Relaxed crystal structures

Ge3N4 (R3c), relaxed in r2SCAN:
{"group": "R3c", "cell": {"a": 8.164, "c": 27.142}, "sites": [["Ge", "18b", 0.2516, 0.1709, 0], ["Ge", "18b", 0.0753, 0.4994, 0.0549], ["Ge", "18b", 0.2576, 0.1611, 0.1104], ["N", "18b", 0.3628, 0.0187, 0], ["N", "18b", 0.3394, 0.3155, 0.056], ["N", "18b", 0.0104, 0.352, 0.1115], ["N", "6a", 0, 0, -0.0011], ["N", "6a", 0, 0, 0.1081], ["N", "6a", 0, 0, 0.3836]]}

Mg14Ge17N32 (P1), relaxed in r2SCAN:
{"group": "P1", "cell": {"a": 11.013, "b": 10.024, "c": 10.333, "alpha": 59.06, "beta": 90.1, "gamma": 56.56}, "sites": [["Mg", "1a", 0.4808, 0.1234, 0.4383], ["Mg", "1a", 0.9804, 0.1297, 0.4219], ["Mg", "1a", 0.4809, 0.1221, 0.9351], ["Mg", "1a", 0.017, 0.8824, 0.296], ["Mg", "1a", 0.5183, 0.8795, 0.3094], ["Mg", "1a", 0.0156, 0.8902, 0.8104], ["Mg", "1a", 0.5185, 0.8779, 0.8102], ["Mg", "1a", 0.1028, 0.3834, 0.3054], ["Mg", "1a", 0.5997, 0.3802, 0.3059], ["Mg", "1a", 0.6146, 0.3679, 0.8162], ["Mg", "1a", 0.3979, 0.624, 0.4362], ["Mg", "1a", 0.8937, 0.6256, 0.432], ["Mg", "1a", 0.3941, 0.6295, 0.9325], ["Mg", "1a", 0.892, 0.6294, 0.9339], ["Ge", "1a", 0.1063, 0.3759, 0.8113], ["Ge", "1a", 0.2183, 0.6329, 0.1839], ["Ge", "1a", 0.7206, 0.6281, 0.1886], ["Ge", "1a", 0.2206, 0.6364, 0.6854], ["Ge", "1a", 0.7271, 0.6151, 0.6945], ["Ge", "1a", 0.2786, 0.3793, 0.0603], ["Ge", "1a", 0.7758, 0.3749, 0.0656], ["Ge", "1a", 0.2723, 0.3777, 0.5597], ["Ge", "1a", 0.776, 0.3758, 0.565], ["Ge", "1a", 0.3445, 0.8834, 0.061], ["Ge", "1a", 0.8497, 0.8743, 0.0627], ["Ge", "1a", 0.3526, 0.8762, 0.5637], ["Ge", "1a", 0.8548, 0.8756, 0.5653], ["Ge", "1a", 0.1472, 0.1247, 0.1877], ["Ge", "1a", 0.6502, 0.1264, 0.1876], ["Ge", "1a", 0.1446, 0.1361, 0.6805], ["Ge", "1a", 0.6491, 0.1297, 0.6865], ["N", "1a", 0.2294, 0.6066, 0.3791], ["N", "1a", 0.7246, 0.6114, 0.3767], ["N", "1a", 0.2231, 0.6154, 0.8745], ["N", "1a", 0.7269, 0.608, 0.8776], ["N", "1a", 0.2758, 0.3913, 0.2333], ["N", "1a", 0.7646, 0.4002, 0.2334], ["N", "1a", 0.2576, 0.4006, 0.7362], ["N", "1a", 0.766, 0.3997, 0.728], ["N", "1a", 0.3331, 0.8963, 0.2337], ["N", "1a", 0.8318, 0.8928, 0.2345], ["N", "1a", 0.3316, 0.8992, 0.7327], ["N", "1a", 0.8347, 0.8943, 0.7342], ["N", "1a", 0.1719, 0.1128, 0.3734], ["N", "1a", 0.6677, 0.1002, 0.3813], ["N", "1a", 0.1723, 0.1345, 0.862], ["N", "1a", 0.6626, 0.1085, 0.8765], ["N", "1a", 0.4772, 0.1464, 0.1245], ["N", "1a", 0.9769, 0.1443, 0.1486], ["N", "1a", 0.476, 0.1464, 0.6304], ["N", "1a", 0.9785, 0.1488, 0.6193], ["N", "1a", 0.0202, 0.8462, 0.0253], ["N", "1a", 0.5183, 0.8603, 0.0208], ["N", "1a", 0.0218, 0.859, 0.5165], ["N", "1a", 0.5261, 0.8576, 0.5235], ["N", "1a", 0.1226, 0.359, 0.0053], ["N", "1a", 0.6194, 0.3592, 0.0238], ["N", "1a", 0.1185, 0.3645, 0.5142], ["N", "1a", 0.6217, 0.3573, 0.5188], ["N", "1a", 0.3695, 0.6566, 0.1204], ["N", "1a", 0.8749, 0.6433, 0.1271], ["N", "1a", 0.3795, 0.6423, 0.6304], ["N", "1a", 0.8975, 0.6225, 0.6434]]}

Mg6Ge9N16 (P1), relaxed in r2SCANh:
{"group": "P1", "cell": {"a": 5.479, "b": 8.305, "c": 10.251, "alpha": 51.91, "beta": 90.17, "gamma": 89.87}, "sites": [["Mg", "1a", 0.085, 0.1234, 0.4383], ["Mg", "1a", 0.5784, 0.3807, 0.3157], ["Mg", "1a", 0.9147, 0.8795, 0.3063], ["Mg", "1a", 0.9171, 0.8846, 0.8253], ["Mg", "1a", 0.4135, 0.6205, 0.4443], ["Mg", "1a", 0.4133, 0.6282, 0.9431], ["Ge", "1a", 0.5928, 0.3652, 0.8262], ["Ge", "1a", 0.0608, 0.6281, 0.1972], ["Ge", "1a", 0.0691, 0.6203, 0.7036], ["Ge", "1a", 0.9326, 0.373, 0.0738], ["Ge", "1a", 0.9194, 0.371, 0.5751], ["Ge", "1a", 0.5684, 0.8775, 0.0721], ["Ge", "1a", 0.5868, 0.8728, 0.5757], ["Ge", "1a", 0.4157, 0.1199, 0.1978], ["Ge", "1a", 0.4226, 0.1323, 0.6929], ["N", "1a", 0.0598, 0.6017, 0.3924], ["N", "1a", 0.0583, 0.6096, 0.8871], ["N", "1a", 0.9279, 0.3926, 0.2436], ["N", "1a", 0.9002, 0.4065, 0.7383], ["N", "1a", 0.5535, 0.8904, 0.2456], ["N", "1a", 0.5607, 0.8952, 0.7435], ["N", "1a", 0.4473, 0.1013, 0.3881], ["N", "1a", 0.4669, 0.1292, 0.8749], ["N", "1a", 0.0966, 0.1427, 0.152], ["N", "1a", 0.1001, 0.1452, 0.6353], ["N", "1a", 0.8811, 0.845, 0.0386], ["N", "1a", 0.9071, 0.853, 0.5309], ["N", "1a", 0.6007, 0.3538, 0.018], ["N", "1a", 0.598, 0.3573, 0.5263], ["N", "1a", 0.3848, 0.6503, 0.1325], ["N", "1a", 0.4091, 0.6164, 0.6572]]}

Mg6Ge9N16 (P1), relaxed in r2SCAN:
{"group": "P1", "cell": {"a": 5.501, "b": 8.333, "c": 10.294, "alpha": 51.88, "beta": 90.16, "gamma": 89.85}, "sites": [["Mg", "1a", 0.085, 0.1234, 0.4383], ["Mg", "1a", 0.5786, 0.3806, 0.3155], ["Mg", "1a", 0.9141, 0.8792, 0.3067], ["Mg", "1a", 0.9168, 0.8845, 0.8249], ["Mg", "1a", 0.4129, 0.6205, 0.4441], ["Mg", "1a", 0.413, 0.6282, 0.9429], ["Ge", "1a", 0.5926, 0.3651, 0.8259], ["Ge", "1a", 0.0609, 0.6281, 0.1969], ["Ge", "1a", 0.0689, 0.6205, 0.7032], ["Ge", "1a", 0.9326, 0.373, 0.0735], ["Ge", "1a", 0.9191, 0.371, 0.5746], ["Ge", "1a", 0.569, 0.877, 0.0721], ["Ge", "1a", 0.5867, 0.8732, 0.5751], ["Ge", "1a", 0.415, 0.1198, 0.1975], ["Ge", "1a", 0.4223, 0.1323, 0.6925], ["N", "1a", 0.0601, 0.6025, 0.392], ["N", "1a", 0.0589, 0.6105, 0.8866], ["N", "1a", 0.9275, 0.3916, 0.2441], ["N", "1a", 0.901, 0.4053, 0.7389], ["N", "1a", 0.5541, 0.8896, 0.2461], ["N", "1a", 0.5615, 0.8944, 0.7439], ["N", "1a", 0.446, 0.1024, 0.3876], ["N", "1a", 0.4653, 0.1289, 0.8749], ["N", "1a", 0.0956, 0.1417, 0.1511], ["N", "1a", 0.0993, 0.1442, 0.6348], ["N", "1a", 0.8822, 0.8462, 0.0373], ["N", "1a", 0.9074, 0.854, 0.5294], ["N", "1a", 0.5998, 0.3549, 0.0173], ["N", "1a", 0.5972, 0.3581, 0.5252], ["N", "1a", 0.3856, 0.649, 0.1325], ["N", "1a", 0.4089, 0.6166, 0.6558]]}
